Relaxed structures from a DFT study of these cases:
- the reaction OH* + HexSH → C6H13S* + H2O (HexSH = hexanethiol) on amorphous HfO2 with 6.7 OH per nm²
- the reaction HexSH → C6H13S* + H* (by S-H scission; HexSH = hexanethiol) on amorphous HfO2 with 6.7 OH per nm²
- hexanethiol adsorbed on amorphous HfO2 with 6.7 OH per nm²

They can include metastable forms and reference structures, such as a clean host or a free molecule. Learned potentials proposed many of the starting structures, and made any amorphous part.

A slab (C6H26Hf28O62S), relaxed in r2SCAN+rVV10 with the first 49 atoms held:
123
Lattice="11.0452 0 0 -0.3012 10.8186 0 0 0 35" pbc="T T F"
H 3.936 6.808 6
O 4.147 7.473 6.655
H 0.503 1.544 7.021
H 2.618 3.776 7.005
O 1.034 0.885 7.479
O 1.971 3.436 7.627
H 6.892 8.544 7.691
O 1.544 9.102 7.869
O 9.528 8.735 8.066
Hf 3.057 7.979 8.209
H 4.377 10.627 8.22
O 2.018 6.307 8.3
O 4.565 9.685 8.311
O 6.901 8.257 8.61
Hf -0.088 9.996 8.559
O 10.165 4.413 8.75
Hf 2.333 1.742 8.914
O 4.261 1.958 8.916
Hf 1.026 4.792 8.981
H 6.879 6.044 8.958
O 9.872 0.572 9.287
O 6.962 5.309 9.578
O 7.571 2.533 9.751
Hf 8.725 8.243 9.782
O 1.72 0.124 9.932
Hf 5.617 9.168 10.042
O 1.548 3.061 10.13
Hf 8.717 4.309 10.109
O 3.958 7.954 10.117
Hf 5.618 2.347 10.356
O 9.403 6.454 10.389
O 10.53 9.066 10.431
O 5.564 0.263 10.567
Hf 8.797 1.012 10.78
O 7.66 9.826 10.836
O 0.983 5.385 10.872
O 5.046 4.194 10.951
O 6.887 7.56 10.973
O 9.74 2.813 11.216
Hf 6.206 5.764 11.69
O 1.466 8.172 11.661
Hf 0.733 10.249 11.7
Hf -0.152 6.857 11.828
Hf 0.517 3.438 11.92
O 7.726 4.499 11.956
O 4.279 2.079 12.061
O 6.846 1.814 12.203
Hf 3.387 7.977 12.179
O 5.192 9.052 12.168
O 9.955 0.166 12.262
O 0.983 1.478 12.336
O 4.177 6.116 12.334
O 2.793 10.181 12.543
Hf 5.15 0.298 12.635
O 10.29 5.04 12.591
Hf 7.388 8.694 12.745
Hf 4.034 3.994 12.792
O 9.409 8.096 12.797
O 2.087 3.902 13.151
O 6.758 6.877 13.462
O 6.7 10.458 13.485
Hf 7.47 3.133 13.602
O 5.785 4.286 13.623
O 0.449 9.904 13.726
O 0.4 6.862 13.914
Hf 10.783 1.067 13.981
O -0.065 3.157 14.201
O 3.013 8.114 14.242
O 8.858 1.743 14.268
O 4.441 0.109 14.53
Hf 10.246 5.144 14.576
O 8.283 4.72 14.811
Hf 10.169 8.6 14.75
Hf 2.246 10.083 14.762
H 5.729 5.011 14.917
O 7.928 8.74 14.854
O 3.209 5.215 15.024
Hf 7.898 0.149 15.139
O 1.558 1.223 15.066
O 6.549 1.872 15.058
Hf 1.87 3.322 15.144
O 3.893 2.843 15.175
Hf 7.477 6.661 15.353
Hf 1.939 6.794 15.373
O 9.616 10.52 15.373
O 9.492 6.832 15.616
O 0.758 5.038 15.818
O 5.833 5.45 15.838
O 0.984 8.624 15.861
Hf 4.906 1.346 16.058
O 3.091 10.715 16.702
O 6.209 10.747 16.694
H 10.586 2.119 16.821
Hf 4.19 4.695 16.841
H 6.093 9.84 17.053
H 9.275 3.239 17.232
O 2.383 3.561 17.222
O 2.96 6.484 17.181
H 8.708 9.197 17.312
H 2.48 10.808 17.439
O 5.046 2.803 17.546
C 10.001 2.535 17.648
H 1.69 4.097 17.624
S 6.86 7.669 17.633
H 8.519 0.971 17.832
H 10.381 10.633 17.949
H 3.072 6.959 18.006
C 8.38 8.564 18.142
H 10.689 3.09 18.29
H 9.17 7.829 18.317
C 9.329 1.412 18.427
H 5.487 2.99 18.379
O 4.932 5.249 18.578
C 10.31 0.322 18.848
H 5.48 6.022 18.762
H 7.359 10.134 19.192
H 0.138 0.798 19.31
H 8.835 1.826 19.314
C 8.157 9.411 19.384
C 9.429 10.132 19.842
H 10.195 9.385 20.079
H 7.798 8.766 20.191
H 9.208 10.652 20.78

A slab (C6H28Hf28O63S), relaxed in r2SCAN+rVV10 with the first 49 atoms held:
126
Lattice="11.0452 0 0 -0.3012 10.8186 0 0 0 35" pbc="T T F"
H 3.936 6.808 6
O 4.146 7.474 6.655
H 0.503 1.544 7.021
H 2.618 3.776 7.006
O 1.034 0.885 7.479
O 1.971 3.436 7.627
H 6.892 8.544 7.691
O 1.544 9.102 7.87
O 9.528 8.735 8.066
Hf 3.057 7.979 8.209
H 4.377 10.627 8.22
O 2.018 6.307 8.3
O 4.565 9.685 8.312
O 6.901 8.256 8.61
Hf -0.088 9.996 8.558
O 10.165 4.413 8.75
Hf 2.333 1.742 8.914
O 4.261 1.958 8.916
Hf 1.026 4.792 8.981
H 6.879 6.044 8.958
O 9.872 0.572 9.287
O 6.962 5.309 9.578
O 7.57 2.533 9.751
Hf 8.725 8.243 9.782
O 1.72 0.124 9.932
Hf 5.617 9.168 10.042
O 1.548 3.061 10.13
Hf 8.717 4.309 10.109
O 3.958 7.954 10.117
Hf 5.618 2.347 10.356
O 9.403 6.454 10.39
O 10.53 9.066 10.431
O 5.564 0.263 10.567
Hf 8.797 1.012 10.78
O 7.66 9.826 10.836
O 0.983 5.385 10.872
O 5.046 4.194 10.951
O 6.887 7.56 10.973
O 9.74 2.813 11.216
Hf 6.206 5.764 11.69
O 1.466 8.172 11.661
Hf 0.732 10.249 11.7
Hf -0.152 6.857 11.828
Hf 0.517 3.438 11.92
O 7.726 4.499 11.956
O 4.279 2.08 12.061
O 6.846 1.814 12.203
Hf 3.387 7.977 12.179
O 5.192 9.052 12.168
O 9.978 0.156 12.239
O 0.989 1.484 12.341
O 4.175 6.113 12.33
O 2.793 10.168 12.545
Hf 5.174 0.301 12.641
O 10.294 5.036 12.594
Hf 4.024 4.001 12.769
O 9.405 8.094 12.798
Hf 7.379 8.711 12.762
O 2.083 3.878 13.168
O 6.744 6.887 13.475
O 6.688 10.461 13.533
Hf 7.478 3.121 13.594
O 5.774 4.251 13.603
O 0.446 9.901 13.726
O 0.396 6.865 13.917
Hf 10.783 1.06 13.973
O 8.85 1.708 14.191
O -0.08 3.15 14.238
O 3.025 8.109 14.243
O 4.402 0.175 14.513
Hf 10.234 5.147 14.579
Hf 2.244 10.081 14.748
O 8.298 4.655 14.846
Hf 10.155 8.592 14.751
H 5.806 4.866 14.913
O 7.951 8.764 14.861
O 3.21 5.202 15.016
O 1.555 1.224 15.08
O 6.547 1.877 15.087
Hf 7.932 0.163 15.207
Hf 1.861 3.319 15.165
O 3.886 2.854 15.292
Hf 7.424 6.698 15.386
Hf 1.938 6.799 15.37
O 9.646 10.525 15.389
O 9.462 6.823 15.613
O 0.748 5.042 15.829
O 5.893 5.304 15.837
O 0.996 8.615 15.853
Hf 4.916 1.314 16.082
H 8.484 3.148 16.504
O 6.14 10.625 16.652
O 3.092 10.673 16.7
Hf 4.201 4.673 16.795
H 6.033 9.688 16.901
O 6.646 7.627 16.976
H 10.868 1.684 17.078
O 2.959 6.457 17.167
O 2.373 3.577 17.255
S 8.518 2.124 17.384
H 2.488 10.703 17.447
O 5.098 2.819 17.589
H 6.072 7.109 17.563
H -0.157 10.425 17.647
H 1.723 4.165 17.655
C 10.295 2.238 17.826
H 10.567 3.293 17.772
H 9.061 8.817 17.838
H 10.629 8.03 17.901
H 3.176 6.917 17.981
H 5.83 2.869 18.21
O 4.922 5.555 18.474
C 9.957 8.686 18.46
C 10.637 10.04 18.64
H 9.036 0.139 19.057
H 5.571 5.162 19.059
C 10.53 1.683 19.224
H 0.541 9.908 19.177
C 10.078 0.234 19.393
H 0.557 1.765 19.435
H 9.117 7.023 19.563
C 9.55 8.006 19.76
H 10.012 2.321 19.946
H 8.802 8.586 20.305
H 10.412 7.869 20.419
H 9.762 10.81 20.459
